Relaxed crystal structures

Cu2HgSiSe4 (Pmn21), relaxed in HSE06:
{"group": "Pmn2_1", "cell": {"a": 8.044, "b": 6.867, "c": 6.612}, "sites": [["Cu", "4b", 0.2522, 0.1755, 0], ["Hg", "2a", 0, 0.6485, -0.0019], ["Si", "2a", 0, 0.322, 0.493], ["Se", "2a", 0, 0.2933, 0.8394], ["Se", "2a", 0, 0.6438, 0.4009], ["Se", "4b", 0.2268, 0.1597, 0.3675]]}

Cu2CdSnTe3S (Cm), relaxed in HSE06:
{"group": "Cm", "cell": {"a": 8.609, "b": 8.678, "c": 7.34, "beta": 125.18}, "sites": [["Cu", "4b", 0, 0.2232, 0], ["Cd", "2a", 0.4703, 0, 0.4606], ["Sn", "2a", 0.0025, 0, 0.4696], ["Te", "2a", 0.6084, 0, 0.1889], ["Te", "4b", 0.131, 0.2478, 0.7573], ["S", "2a", 0.1022, 0, 0.2138]]}

Cu2CdSnTe4 (I-42m), relaxed in HSE06:
{"group": "I-42m", "cell": {"a": 6.277, "c": 12.376}, "sites": [["Cu", "4d", 0, 0.5, 0.25], ["Cd", "2a", 0, 0, 0], ["Sn", "2b", 0, 0, 0.5], ["Te", "8i", 0.2457, 0.2457, 0.3606]]}

Cu2ZnSnTe2Se2 (C2), relaxed in HSE06:
{"group": "C2", "cell": {"a": 8.457, "b": 11.818, "c": 5.95, "beta": 135.19}, "sites": [["Cu", "2a", 0, 0, 0], ["Sn", "2a", 0, 0.5076, 0], ["Cu", "2b", 0, 0.7738, 0.5], ["Zn", "2b", 0, 0.271, 0.5], ["Te", "4c", 0.2397, 0.1414, 0.011], ["Se", "4c", 0.7439, 0.3829, 0.4905]]}

Cu2InBS4 (I-4), relaxed in HSE06:
{"group": "I-4", "cell": {"a": 5.265, "c": 10.215}, "sites": [["Cu", "2a", 0, 0, 0], ["Cu", "2c", 0, 0.5, 0.25], ["In", "2b", 0, 0, 0.5], ["B", "2d", 0, 0.5, 0.75], ["S", "8g", 0.2023, 0.2711, 0.8566]]}
